Relaxed structures from a DFT study of interstitial O in amorphous In-Ga-Zn oxide (In:Ga:Zn = 1:3:6)

They can include metastable forms and reference structures, such as a clean host or a free molecule. Learned potentials proposed many of the starting structures, and made any amorphous part.

A periodic cell (Ga21In7O85Zn42), relaxed in r2SCAN:
155
Lattice="12.5287 0 0 0 12.5287 0 0 0 12.5287" pbc="T T T"
Zn 9.346 4.335 0.02
O 10.471 5.991 0.047
O 4.884 4.174 0.111
O 1.631 5.103 0.123
Zn 11.697 1.819 0.232
O 4.666 12.004 0.183
In 8.446 8.877 0.5
Zn 3.55 5.564 0.554
Ga 9.4 12.177 0.59
O 7.347 5.183 0.829
O 6.614 1.907 0.921
O 6.583 9.707 0.937
O 10.585 3.212 0.955
O 3.193 9.425 1.099
Zn 4.933 8.59 1.321
O 9.675 10.446 1.26
Ga 6.321 3.676 1.362
O 0.131 10.037 1.498
Zn 4.956 0.707 1.667
O 0.216 0.934 1.676
Zn 1.9 2.076 1.662
Zn 1.455 8.489 1.654
O 0.112 6.652 1.761
Zn 1.127 11.729 1.839
Ga 1.229 5.218 2.023
Zn 10.71 6.781 2
O 8.786 7.555 2.022
O 9.392 0.671 2.095
O 2.95 5.785 2.353
Ga 11.128 10.202 2.5
O 3.349 1.189 2.584
Ga 7.733 1.316 2.649
O 0.997 3.538 2.624
Zn 7.992 5.85 2.568
Zn 6.983 10.772 2.591
O 8.171 3.2 2.713
Ga 10.057 3.447 2.678
O 6.441 12.514 2.699
O 5.275 3.53 2.821
Zn 11.214 0.806 2.962
O 9.941 5.271 3.048
O 4.98 7.931 3.107
O 10.952 8.568 3.31
Ga 3.48 7.002 3.609
O 1.956 8.097 3.582
O 1.97 11.4 3.626
O 11.36 11.574 3.692
Zn 9.026 8.531 3.793
O 11.023 2.484 3.949
O 7.528 9.684 3.977
Ga 2.818 0.449 4.146
Ga 5.326 4.63 4.194
O 7.029 5.443 4.2
Zn 0.061 8.07 4.402
Zn 5.736 9.068 4.459
O 7.902 1.443 4.558
In 0.65 3.058 4.645
Zn 2.511 9.724 4.586
Zn 7.725 3.441 4.704
O 1.265 1.118 4.923
Zn 10.042 5.715 4.947
O 4.298 5.923 4.888
Zn 0.327 11.719 4.938
O 1.643 4.831 5.323
O 11.743 6.61 5.306
O 4.242 9.978 5.317
O 4.154 0.427 5.446
O 9.004 7.383 5.365
O 0.689 9.649 5.435
Zn 7.143 6.756 5.644
O 5.767 3.394 5.661
O 9.151 4.147 5.805
Ga 8.299 0.296 5.871
Zn 10.422 2.618 5.915
Ga 5.128 1.749 6.187
O 11.98 3.669 6.297
Ga 0.161 5.394 6.3
O 6.345 8.435 6.258
O 8.785 11.131 6.28
Zn 3.035 5.69 6.371
Zn 7.86 9.54 6.61
Zn 4.578 11.391 6.587
O 9.714 1.059 6.813
O 2.996 7.544 6.783
O 6.688 0.748 6.853
Zn 10.173 7.785 6.866
O 12.427 11.753 6.959
Zn 4.53 8.571 7.051
Ga 0.263 9.871 7.201
Zn 10.441 11.568 7.289
Zn 5.776 4.437 7.429
O 7.124 5.849 7.364
O 11.051 9.371 7.54
O 6.201 12.098 7.635
O 3.876 4.661 7.846
In 8.948 4.707 7.832
O 10.511 6.084 7.765
O 4.465 1.966 7.909
O 0.741 6.146 7.868
Zn 0.742 0.542 8.156
O 8.606 8.541 8.205
O 4.105 10.363 8.155
O 1.327 2.487 8.256
Zn 2.047 7.575 8.443
Ga 3.054 3.043 8.472
O 7.111 3.443 8.528
O 1.284 9.364 8.586
Zn 9.415 1.555 8.732
O 10.137 3.32 8.825
Zn 6.135 1.688 8.938
Ga 11.861 6.121 9.017
In 7.176 7.234 8.996
O 5.32 8.045 9.036
O 11.428 0.862 9.132
O 9.6 11.317 9.186
Zn 2.44 10.715 9.257
In 12.084 2.947 9.373
Zn 7.684 11.643 9.355
O 1.927 12.483 9.538
In 10.203 9.227 9.559
Ga 5.026 9.74 9.638
O 7.847 1.011 9.717
Zn 4.013 5.595 9.668
O 8.482 5.698 9.837
O 2.64 6.776 10.087
Ga 7.285 4.258 10.175
O 11.345 7.436 10.215
O 3.236 3.649 10.252
O 12.385 4.881 10.317
O 5.898 5.498 10.263
O 6.468 10.575 10.31
Ga 10.942 12.091 10.334
O 11.595 10.419 10.68
O 5.632 1.916 10.832
O 3.567 9.865 10.834
Zn 9.647 6.684 11.005
O 8.76 8.429 11.074
O 0.314 2.21 11.229
Zn 1.697 0.717 11.267
Zn 1.557 3.68 11.386
O 8.115 3.269 11.466
Zn 3.001 8.021 11.478
Ga 7.309 1.547 11.626
Ga 4.237 2.769 11.605
In 0.021 6.426 11.95
O 10.643 0.326 11.97
Zn 0.338 10.006 12.001
Zn 6.008 5.95 12.148
Zn 6.28 11.185 12.133
O 1.129 8.199 12.173
O 7.839 12.353 12.183
O 2.746 2.043 12.391
O 1.639 11.584 12.379
O 4.573 7.158 12.512
Ga 3.319 10.828 12.466

A periodic cell (Ga21In7O85Zn42), relaxed in HSE06:
155
Lattice="12.5287 0 0 0 12.5287 0 0 0 12.5287" pbc="T T T"
Zn 9.355 4.32 0.005
O 10.469 5.98 0.023
O 4.871 4.165 0.105
O 1.617 5.099 0.117
Zn 11.693 1.813 0.23
O 4.664 11.984 0.206
In 8.46 8.889 0.517
Zn 3.542 5.554 0.558
Ga 9.395 12.185 0.59
O 7.327 5.177 0.831
O 6.616 1.913 0.921
O 6.598 9.701 0.945
O 10.579 3.205 0.959
O 3.189 9.409 1.078
Zn 4.932 8.58 1.317
O 9.666 10.46 1.275
Ga 6.307 3.675 1.356
O 0.123 10.039 1.493
Zn 1.447 8.485 1.646
Zn 4.963 0.694 1.681
O 0.223 0.937 1.671
Zn 1.909 2.078 1.668
O 0.096 6.638 1.745
Zn 1.12 11.727 1.837
Ga 1.218 5.216 2.01
Zn 10.701 6.761 1.988
O 8.79 7.551 2.013
O 9.395 0.679 2.087
O 2.926 5.801 2.342
Ga 11.129 10.206 2.499
O 3.353 1.188 2.591
O 1.005 3.546 2.631
Zn 7.99 5.839 2.559
Zn 7.002 10.77 2.599
Ga 7.744 1.319 2.658
O 8.172 3.197 2.72
Ga 10.051 3.443 2.677
O 6.463 12.516 2.697
O 5.267 3.548 2.813
Zn 11.218 0.81 2.954
O 9.934 5.263 3.05
O 4.959 7.947 3.11
O 10.95 8.58 3.309
Ga 3.469 7.004 3.598
O 1.949 8.1 3.581
O 1.97 11.409 3.631
O 11.37 11.578 3.68
Zn 9.027 8.52 3.792
O 11.023 2.486 3.938
O 7.523 9.671 3.981
Ga 2.811 0.457 4.148
Ga 5.327 4.633 4.192
O 7.023 5.444 4.198
Zn 0.052 8.078 4.41
Zn 5.729 9.06 4.472
O 7.918 1.442 4.56
In 0.654 3.063 4.641
Zn 2.508 9.728 4.581
Zn 7.724 3.441 4.706
O 1.262 1.131 4.913
O 4.284 5.917 4.862
Zn 0.326 11.717 4.939
Zn 10.052 5.711 4.951
O 1.655 4.804 5.344
O 11.759 6.594 5.298
O 4.238 9.981 5.328
O 9.016 7.383 5.37
O 0.686 9.655 5.443
O 4.134 0.442 5.452
Zn 7.162 6.749 5.648
O 5.759 3.392 5.651
O 9.147 4.145 5.814
Ga 8.292 0.307 5.886
Zn 10.419 2.617 5.897
Ga 5.119 1.754 6.187
O 11.976 3.673 6.266
Ga 0.175 5.386 6.296
O 6.352 8.424 6.263
O 8.774 11.141 6.28
Zn 3.051 5.686 6.367
Zn 7.864 9.538 6.613
Zn 4.575 11.399 6.588
O 6.668 0.744 6.838
O 9.704 1.068 6.822
O 3.017 7.529 6.8
Zn 10.167 7.78 6.888
O 12.415 11.758 6.96
Zn 4.531 8.584 7.059
Ga 0.254 9.884 7.204
Zn 10.428 11.57 7.291
Zn 5.782 4.416 7.427
O 7.135 5.83 7.361
O 11.051 9.371 7.551
O 6.19 12.134 7.616
O 3.881 4.65 7.844
In 8.955 4.698 7.834
O 10.501 6.077 7.77
O 4.462 1.977 7.905
O 0.726 6.149 7.863
Zn 0.732 0.547 8.167
O 8.614 8.543 8.218
O 4.126 10.364 8.162
O 1.316 2.499 8.269
Zn 2.035 7.579 8.437
Ga 3.046 3.044 8.468
O 7.12 3.438 8.53
O 1.292 9.379 8.566
Zn 9.419 1.568 8.737
O 10.147 3.332 8.837
Zn 6.129 1.68 8.944
Ga 11.855 6.116 9.012
In 7.181 7.226 8.955
O 5.355 8.056 9.048
O 11.427 0.869 9.147
O 9.612 11.315 9.198
Zn 2.459 10.716 9.25
In 12.083 2.947 9.39
Zn 7.71 11.65 9.427
O 1.928 12.481 9.533
In 10.219 9.233 9.566
Ga 5.04 9.742 9.643
O 7.849 1.02 9.723
Zn 4.009 5.589 9.655
O 8.47 5.715 9.833
O 2.656 6.787 10.076
O 3.234 3.641 10.245
Ga 7.288 4.268 10.164
O 11.346 7.434 10.202
O 12.38 4.884 10.311
O 5.893 5.482 10.258
O 6.466 10.582 10.327
Ga 10.953 12.088 10.338
O 11.61 10.422 10.671
O 5.622 1.9 10.836
O 3.578 9.866 10.831
Zn 9.645 6.709 10.995
O 8.812 8.471 11.109
O 0.31 2.211 11.23
Zn 1.701 0.712 11.265
Zn 1.564 3.671 11.388
O 8.104 3.277 11.457
Zn 3 8.021 11.477
Ga 7.3 1.558 11.63
Ga 4.234 2.768 11.595
In 0.012 6.416 11.943
O 10.645 0.311 11.972
Zn 0.342 9.997 12.001
Zn 5.992 5.934 12.137
O 1.115 8.181 12.167
Zn 6.284 11.184 12.151
O 7.84 12.366 12.179
O 2.746 2.048 12.383
O 1.648 11.577 12.378
O 4.567 7.144 12.519
Ga 3.321 10.819 12.462

A periodic cell (Ga21In7O85Zn42, charge -1, net moment 1 μB), relaxed in r2SCAN:
155
Lattice="12.5287 0 0 0 12.5287 0 0 0 12.5287" pbc="T T T"
O 4.885 4.207 0.046
O 10.473 5.968 0.026
O 1.617 5.114 0.114
O 4.655 12.014 0.211
Zn 11.702 1.806 0.259
Zn 3.548 5.572 0.533
In 8.451 8.902 0.537
Ga 9.4 12.191 0.605
O 6.492 1.921 0.824
O 7.354 5.182 0.81
O 10.565 3.192 0.945
O 3.188 9.399 1.029
O 6.593 9.723 0.989
Ga 6.317 3.672 1.333
Zn 4.946 8.607 1.284
O 9.692 10.462 1.281
O 0.141 10.049 1.507
Zn 4.966 0.778 1.646
Zn 1.446 8.492 1.65
O 0.243 0.938 1.696
Zn 1.928 2.087 1.676
O 0.098 6.663 1.738
Zn 1.157 11.729 1.87
Ga 1.212 5.23 2.008
Zn 10.708 6.752 2
O 8.815 7.552 2.03
O 9.42 0.669 2.12
O 2.925 5.831 2.319
Ga 11.141 10.199 2.517
O 3.351 1.173 2.601
O 1.019 3.553 2.64
Zn 7.997 5.852 2.551
Zn 6.991 10.807 2.637
O 6.45 0.024 2.699
Ga 7.783 1.282 2.749
O 8.123 3.16 2.677
Ga 10.021 3.418 2.664
O 5.207 3.598 2.75
Zn 11.237 0.793 2.981
O 9.915 5.237 3.026
O 4.989 7.952 3.066
O 10.971 8.575 3.341
Ga 3.482 7.044 3.566
O 1.968 8.137 3.58
O 2.007 11.367 3.648
O 11.395 11.567 3.705
Zn 9.05 8.523 3.828
O 11.015 2.477 3.934
O 7.552 9.669 3.958
Ga 2.861 0.411 4.173
Ga 5.292 4.654 4.157
O 7.021 5.418 4.161
Zn 0.072 8.059 4.433
Zn 5.775 9.027 4.447
O 7.974 1.466 4.607
In 0.657 3.018 4.652
Zn 7.682 3.446 4.717
Zn 2.548 9.713 4.671
O 4.283 5.969 4.844
O 1.287 1.08 4.931
Zn 10.137 5.66 4.946
Zn 0.353 11.708 4.955
O 11.917 6.409 5.093
O 9.081 7.298 5.332
O 4.217 0.386 5.434
O 4.306 9.962 5.36
O 1.754 4.651 5.472
O 0.694 9.642 5.466
O 5.701 3.451 5.614
Zn 7.208 6.711 5.606
O 9.144 4.134 5.791
Zn 10.38 2.578 5.889
Ga 8.1 0.408 6.078
Ga 5.114 1.778 6.19
O 6.375 8.335 6.201
O 11.952 3.633 6.277
Ga 0.227 5.322 6.299
O 8.709 11.199 6.282
Zn 3.082 5.736 6.367
Zn 4.857 11.404 6.588
O 2.992 7.593 6.759
Zn 7.684 9.649 6.778
O 9.661 1.084 6.887
Zn 10.005 7.829 6.933
O 6.573 0.949 6.95
Zn 4.571 8.575 7.008
O 12.377 11.766 6.969
Ga 0.219 9.888 7.22
O 7.132 5.83 7.342
Zn 10.375 11.617 7.276
Zn 5.768 4.423 7.411
O 11.02 9.36 7.553
O 10.516 6.088 7.693
O 6.514 10.945 7.676
In 8.953 4.701 7.817
O 0.731 6.192 7.834
O 4.367 2.022 7.881
O 3.887 4.726 7.868
Zn 0.695 0.574 8.161
O 8.579 8.52 8.247
O 4.095 10.533 8.179
O 1.277 2.522 8.281
Ga 3.007 3.105 8.446
Zn 2.058 7.604 8.428
O 7.125 3.466 8.523
O 1.298 9.4 8.571
Zn 9.389 1.575 8.798
Zn 6.188 1.675 8.801
O 10.107 3.348 8.894
Ga 11.843 6.146 8.972
In 7.11 7.206 8.966
O 5.292 8.122 8.955
O 11.406 0.888 9.165
O 9.594 11.308 9.197
Zn 2.432 10.765 9.251
Zn 7.627 11.551 9.287
In 12.058 2.968 9.411
In 10.193 9.242 9.587
Ga 5.06 9.819 9.601
O 1.847 12.5 9.564
O 7.832 0.933 9.73
Zn 3.994 5.616 9.683
O 8.477 5.716 9.824
O 2.634 6.821 10.085
O 3.21 3.687 10.242
Ga 7.278 4.274 10.165
O 5.905 5.554 10.232
O 11.326 7.442 10.187
O 12.384 4.918 10.283
Ga 10.926 12.091 10.339
O 6.486 10.521 10.438
O 5.618 1.942 10.709
O 11.611 10.431 10.678
O 3.562 9.905 10.796
Zn 9.63 6.693 11.006
O 8.803 8.455 11.126
Zn 1.687 0.74 11.293
O 0.306 2.235 11.262
O 8.093 3.262 11.447
Zn 1.572 3.679 11.399
Zn 2.998 8.07 11.479
Ga 7.259 1.532 11.576
Ga 4.255 2.78 11.554
In 0.013 6.437 11.919
O 10.657 0.315 11.988
Zn 0.337 10.031 12.015
Zn 6.016 5.961 12.138
O 1.107 8.212 12.162
Zn 6.284 11.205 12.199
O 7.831 12.381 12.236
O 2.772 2.063 12.388
Ga 3.322 10.842 12.44
O 1.642 11.603 12.398
Zn 9.342 4.319 12.52
O 4.58 7.167 12.488

A periodic cell (Ga21In7O85Zn42, charge -1, net moment 1 μB), relaxed in HSE06:
155
Lattice="12.5287 0 0 0 12.5287 0 0 0 12.5287" pbc="T T T"
O 4.862 4.213 0.037
O 10.465 5.957 0.006
O 1.6 5.107 0.113
Zn 11.7 1.803 0.25
O 4.656 11.984 0.234
Zn 3.534 5.57 0.538
In 8.463 8.912 0.55
Ga 9.391 12.203 0.605
O 6.427 1.94 0.77
O 7.332 5.171 0.812
O 10.556 3.184 0.947
O 3.181 9.387 1.027
O 6.604 9.716 0.984
Ga 6.292 3.669 1.321
Zn 4.941 8.598 1.29
O 9.679 10.477 1.291
O 0.131 10.047 1.501
Zn 4.979 0.775 1.645
Zn 1.437 8.486 1.647
O 0.255 0.945 1.683
Zn 1.943 2.088 1.677
O 0.075 6.641 1.731
Zn 1.145 11.726 1.863
Ga 1.201 5.225 2.002
Zn 10.689 6.729 1.985
O 8.811 7.55 2.022
O 9.436 0.669 2.121
O 2.898 5.852 2.31
Zn 7.983 5.848 2.54
Ga 11.138 10.208 2.513
O 3.362 1.176 2.604
O 1.031 3.556 2.648
Zn 6.999 10.807 2.625
O 6.488 0.039 2.688
O 8.117 3.137 2.678
Ga 10.011 3.412 2.659
O 5.196 3.623 2.741
Ga 7.826 1.267 2.803
Zn 11.26 0.804 2.973
O 9.895 5.226 3.026
O 4.967 7.962 3.077
O 10.96 8.594 3.338
Ga 3.469 7.043 3.565
O 1.955 8.135 3.581
O 2.002 11.382 3.648
O 11.411 11.577 3.689
Zn 9.043 8.526 3.826
O 11.013 2.483 3.923
O 7.536 9.665 3.951
Ga 2.851 0.425 4.166
Ga 5.293 4.657 4.157
O 7.013 5.426 4.162
Zn 0.057 8.072 4.434
Zn 5.765 9.026 4.461
O 8.007 1.475 4.638
In 0.664 3.032 4.65
Zn 7.684 3.459 4.719
Zn 2.536 9.72 4.65
O 4.264 5.956 4.827
O 1.284 1.102 4.917
Zn 10.127 5.668 4.941
Zn 0.35 11.709 4.959
O 11.9 6.43 5.115
O 9.078 7.312 5.34
O 4.2 0.402 5.433
O 4.291 9.968 5.354
O 1.74 4.663 5.467
O 0.689 9.651 5.471
O 5.703 3.444 5.603
Zn 7.214 6.716 5.618
O 9.144 4.139 5.801
Zn 10.38 2.581 5.873
Ga 8.116 0.414 6.102
Ga 5.114 1.777 6.186
O 11.951 3.643 6.247
O 6.369 8.34 6.216
Ga 0.219 5.329 6.295
O 8.705 11.212 6.292
Zn 3.086 5.726 6.367
Zn 4.801 11.409 6.578
O 3.011 7.574 6.782
Zn 7.707 9.633 6.787
O 6.569 0.943 6.939
O 9.67 1.098 6.904
Zn 10.017 7.815 6.946
Zn 4.562 8.594 7.031
O 12.375 11.769 6.972
Ga 0.213 9.895 7.222
O 7.144 5.816 7.342
Zn 10.373 11.62 7.276
Zn 5.776 4.409 7.406
O 11.022 9.356 7.561
O 10.509 6.079 7.709
O 6.55 11.005 7.668
In 8.964 4.692 7.821
O 0.717 6.186 7.834
O 4.364 2.021 7.867
O 3.893 4.707 7.861
Zn 0.695 0.573 8.177
O 4.139 10.49 8.178
O 1.271 2.533 8.287
O 8.589 8.514 8.264
Ga 3.006 3.095 8.445
Zn 2.039 7.608 8.426
O 7.142 3.464 8.517
O 1.295 9.409 8.56
Zn 9.406 1.587 8.809
Zn 6.194 1.674 8.79
O 10.126 3.359 8.904
In 7.124 7.192 8.942
Ga 11.841 6.138 8.977
O 5.332 8.114 8.984
O 11.414 0.89 9.187
Zn 2.457 10.76 9.232
O 9.613 11.303 9.212
In 12.066 2.968 9.427
Zn 7.665 11.556 9.351
O 1.878 12.502 9.549
In 10.215 9.243 9.59
Ga 5.053 9.793 9.634
O 7.84 0.943 9.732
Zn 3.993 5.606 9.666
O 8.471 5.724 9.825
O 2.652 6.824 10.073
O 3.212 3.676 10.234
Ga 7.283 4.276 10.153
O 5.907 5.536 10.225
O 11.329 7.439 10.182
O 12.377 4.918 10.286
Ga 10.939 12.086 10.347
O 6.475 10.533 10.434
O 5.609 1.939 10.684
O 11.621 10.43 10.678
O 3.562 9.895 10.807
Zn 9.629 6.716 10.998
O 8.847 8.489 11.155
Zn 1.701 0.729 11.282
O 0.313 2.233 11.261
O 8.083 3.265 11.437
Zn 1.59 3.667 11.404
Ga 4.264 2.779 11.545
Zn 2.99 8.056 11.481
Ga 7.24 1.545 11.567
In 0.001 6.42 11.922
O 10.653 0.304 11.991
Zn 0.344 10.015 12.013
Zn 5.996 5.945 12.124
O 1.094 8.186 12.164
Zn 6.29 11.205 12.204
O 7.826 12.401 12.237
O 2.781 2.064 12.376
Ga 3.32 10.829 12.447
O 1.649 11.593 12.394
Zn 9.344 4.303 12.507
O 4.576 7.16 12.497

A periodic cell (Ga21In7O85Zn42, charge -1, net moment 1 μB), relaxed in HSE06:
155
Lattice="12.5287 0 0 0 12.5287 0 0 0 12.5287" pbc="T T T"
O 4.704 6.991 0.147
O 1.511 5.03 0.185
Zn 11.676 1.805 0.251
O 4.669 11.85 0.259
In 8.496 8.873 0.487
O 6.255 1.916 0.671
Ga 9.353 12.214 0.651
O 7.457 5.093 0.804
O 3.191 9.198 0.896
O 6.619 9.658 0.886
O 10.409 3.087 0.96
Zn 3.992 5.32 1.107
Ga 6.409 3.592 1.334
Zn 4.991 8.521 1.326
O 9.663 10.455 1.261
O 0.125 9.999 1.467
Zn 4.949 0.696 1.605
O 0.266 0.933 1.652
Zn 1.929 2.084 1.703
Zn 1.4 8.398 1.659
O 0.04 6.636 1.833
Zn 1.113 11.686 1.816
Zn 10.657 6.656 1.948
Ga 1.183 5.209 2.021
O 8.824 7.538 1.997
O 9.391 0.583 2.232
O 2.806 5.982 2.377
O 5.131 4.192 2.508
Zn 7.927 5.884 2.542
Ga 11.134 10.204 2.474
Zn 6.971 10.741 2.504
O 3.423 1.279 2.627
Ga 9.877 3.334 2.675
O 1.026 3.542 2.696
O 6.451 12.502 2.668
O 7.935 2.992 2.772
Zn 11.315 0.822 3
Ga 7.815 1.099 3.028
O 9.822 5.165 3.01
O 4.895 8.078 3.169
O 10.951 8.629 3.36
O 2.083 11.363 3.526
O 1.929 8.21 3.634
O 11.469 11.567 3.636
Ga 3.425 7.106 3.678
Zn 9.045 8.544 3.791
O 10.817 2.41 3.934
O 7.539 9.685 3.9
Ga 2.836 0.411 4.11
Ga 5.302 4.752 4.195
O 7.039 5.473 4.194
Zn 0.059 8.153 4.427
Zn 5.768 9.153 4.503
In 0.962 3.094 4.747
Zn 2.598 9.797 4.656
O 1.216 1.024 4.838
Zn 7.663 3.376 4.84
O 7.748 1.335 4.857
O 3.163 3.101 4.932
Zn 10.023 5.682 4.884
O 4.295 6.047 4.918
Zn 0.352 11.706 4.957
O 11.704 6.66 5.307
O 4.21 0.484 5.371
O 1.645 5.048 5.367
O 9.03 7.382 5.361
O 4.336 10.131 5.405
O 0.748 9.733 5.489
O 5.769 3.482 5.567
Zn 7.169 6.765 5.649
O 9.168 4.109 5.797
Ga 4.457 2.186 5.933
Zn 10.451 2.554 5.883
O 12.036 3.67 6.144
Ga 8.084 0.213 6.244
Ga 0.102 5.436 6.328
O 6.412 8.455 6.253
O 8.848 11.068 6.281
Zn 3.054 5.837 6.446
Zn 8.008 9.435 6.641
Zn 4.895 11.633 6.609
Zn 10.341 7.71 6.786
O 9.645 1.054 6.905
O 3.066 7.686 6.86
O 12.411 11.781 7.021
Zn 4.594 8.747 7.052
O 7.166 5.807 7.341
Ga 0.302 9.918 7.257
Zn 10.45 11.613 7.282
Zn 5.778 4.427 7.417
O 6.63 12.51 7.414
O 11.139 9.284 7.562
O 10.627 5.985 7.695
O 4.382 2.039 7.76
In 9.009 4.687 7.806
O 3.877 4.691 7.859
O 0.776 6.244 7.85
Zn 0.728 0.553 8.238
O 8.689 8.431 8.218
O 4.325 10.575 8.159
O 1.292 2.53 8.268
O 7.13 3.373 8.432
Ga 3.025 3.074 8.497
Zn 2.117 7.666 8.525
O 1.391 9.481 8.603
Zn 6.176 1.559 8.677
Zn 9.487 1.587 8.809
O 10.212 3.342 8.835
Ga 11.915 6.137 9.007
In 7.195 7.182 8.955
O 5.42 8.121 9.002
O 11.454 0.868 9.249
Zn 2.61 10.812 9.215
O 9.629 11.284 9.172
Zn 7.701 11.695 9.211
O 2.008 0.024 9.547
In 12.122 2.955 9.483
In 10.223 9.2 9.537
Ga 5.126 9.786 9.637
O 7.929 1.01 9.746
Zn 4.01 5.547 9.729
O 8.517 5.636 9.784
Ga 7.295 4.195 10.072
O 2.739 6.832 10.134
O 5.957 5.496 10.155
O 11.336 7.419 10.185
O 3.262 3.613 10.263
O 12.409 4.898 10.286
O 6.566 10.633 10.284
Ga 10.904 12.054 10.382
O 5.59 1.791 10.582
O 11.574 10.39 10.697
O 3.641 9.852 10.775
Zn 9.665 6.652 10.964
O 8.798 8.394 11.088
Zn 1.739 0.687 11.313
O 0.359 2.208 11.306
O 8.033 3.237 11.422
Ga 7.224 1.511 11.516
Zn 1.698 3.604 11.523
Ga 4.352 2.677 11.563
Zn 3.06 7.912 11.667
In 0.018 6.335 11.949
O 10.622 0.289 12.023
Zn 0.34 9.921 11.978
Zn 6.074 5.847 12.061
Zn 6.311 11.174 12.107
O 1.067 8.106 12.172
O 7.803 12.405 12.26
O 2.842 2.01 12.408
Ga 3.325 10.722 12.416
O 1.668 11.516 12.364
O 4.986 4.149 12.465
Zn 9.282 4.299 12.524
O 10.478 5.906 12.526

A periodic cell (Ga21In7O85Zn42, charge -2), relaxed in r2SCAN:
155
Lattice="12.5287 0 0 0 12.5287 0 0 0 12.5287" pbc="T T T"
Zn 9.255 4.34 0.018
O 10.455 5.947 0.024
O 4.695 7.034 0.143
O 1.495 5.028 0.2
O 4.681 11.861 0.18
Zn 11.687 1.821 0.258
O 6.072 1.967 0.538
In 8.486 8.85 0.491
Ga 9.37 12.208 0.635
O 7.433 5.105 0.815
O 10.419 3.117 0.939
O 3.188 9.234 0.936
O 6.607 9.672 0.885
Zn 3.989 5.323 1.127
O 9.676 10.446 1.244
Zn 4.98 8.538 1.349
Ga 6.392 3.584 1.366
O 0.142 10.014 1.498
Zn 4.934 0.675 1.562
O 0.259 0.937 1.663
Zn 1.934 2.083 1.72
Zn 1.422 8.405 1.683
Zn 1.147 11.704 1.847
O 0.023 6.637 1.866
Ga 1.18 5.214 2.046
Zn 10.629 6.675 1.977
O 8.761 7.523 2.029
O 9.416 0.557 2.225
O 2.81 6.011 2.378
O 3.378 1.123 2.548
O 5.057 4.117 2.511
Ga 11.136 10.226 2.494
Zn 6.96 10.754 2.5
Zn 7.823 5.886 2.596
O 6.466 12.526 2.593
O 7.89 2.959 2.668
Ga 9.851 3.349 2.652
O 1.101 3.542 2.732
Zn 11.329 0.843 3.021
Ga 7.849 1.083 3.03
O 9.768 5.175 3.003
O 4.891 8.074 3.184
O 10.919 8.626 3.34
O 1.932 8.206 3.643
O 2.033 11.367 3.605
Ga 3.432 7.081 3.733
O 11.477 11.584 3.672
Zn 9.013 8.544 3.793
O 10.71 2.388 3.92
O 7.527 9.724 3.915
Ga 2.88 0.41 4.136
O 6.93 5.335 4.182
Ga 4.961 4.443 4.293
Zn 0.05 8.135 4.402
Zn 5.755 9.164 4.501
Zn 2.582 9.774 4.695
O 7.759 1.348 4.838
In 1.304 3.221 4.832
Zn 7.649 3.45 4.799
O 1.322 1.1 4.915
O 3.452 3.219 4.906
Zn 9.947 5.706 4.877
O 4.348 6.036 4.958
Zn 0.395 11.746 4.97
O 1.605 5.3 5.266
O 11.595 6.731 5.313
O 4.284 0.422 5.361
O 8.919 7.386 5.356
O 4.32 10.105 5.426
O 0.728 9.699 5.485
Zn 7.012 6.683 5.566
O 5.87 3.4 5.678
O 9.2 4.1 5.778
Ga 4.489 2.134 5.941
Zn 10.548 2.594 5.872
O 12.148 3.694 6.092
Ga 8.127 0.218 6.211
O 6.388 8.42 6.236
Ga 0.075 5.506 6.269
O 8.858 11.047 6.261
Zn 3.051 5.826 6.454
Zn 7.997 9.401 6.569
Zn 4.907 11.611 6.628
Zn 10.284 7.73 6.762
O 9.706 1.042 6.865
O 3.054 7.687 6.877
O 12.448 11.773 7.011
Zn 4.594 8.724 7.064
Zn 10.475 11.575 7.248
O 7.145 5.813 7.323
Ga 0.308 9.889 7.253
Zn 5.77 4.427 7.419
O 6.676 12.495 7.405
O 11.119 9.302 7.545
O 10.572 6.017 7.696
O 4.383 1.963 7.779
In 8.982 4.67 7.79
O 0.736 6.275 7.835
O 3.87 4.679 7.878
Zn 0.755 0.555 8.218
O 8.669 8.455 8.201
O 4.312 10.591 8.173
O 1.325 2.516 8.266
O 7.146 3.38 8.444
Ga 3.068 3.034 8.53
Zn 2.111 7.632 8.542
Zn 6.202 1.562 8.63
O 1.376 9.453 8.625
Zn 9.532 1.572 8.768
O 10.253 3.33 8.77
In 7.184 7.184 8.943
Ga 11.873 6.144 8.992
O 5.394 8.128 8.995
Zn 7.71 11.689 9.136
O 11.491 0.871 9.242
Zn 2.588 10.796 9.221
O 9.647 11.292 9.153
In 12.156 2.966 9.488
In 10.208 9.204 9.533
O 2 0.009 9.565
Ga 5.127 9.796 9.644
O 7.979 0.999 9.717
Zn 3.996 5.504 9.773
O 8.52 5.625 9.786
Ga 7.279 4.202 10.091
O 5.953 5.523 10.153
O 2.71 6.794 10.157
O 11.323 7.433 10.195
O 3.306 3.579 10.296
O 12.371 4.917 10.284
O 6.59 10.644 10.261
Ga 10.924 12.061 10.37
O 5.625 1.815 10.515
O 11.575 10.389 10.715
O 3.628 9.822 10.778
Zn 9.65 6.644 10.963
O 8.761 8.385 11.072
Zn 1.756 0.695 11.325
O 0.391 2.22 11.327
O 8.041 3.239 11.437
Ga 7.245 1.507 11.456
Zn 1.775 3.585 11.572
Ga 4.451 2.633 11.655
Zn 3.065 7.903 11.672
In 0.014 6.343 11.95
O 10.632 0.311 12.01
Zn 0.335 9.934 12.008
Zn 6.073 5.883 12.069
Zn 6.336 11.174 12.087
O 1.081 8.12 12.198
O 7.796 12.439 12.278
O 2.874 1.998 12.431
O 4.967 4.227 12.444
Ga 3.322 10.726 12.409
O 1.662 11.529 12.38
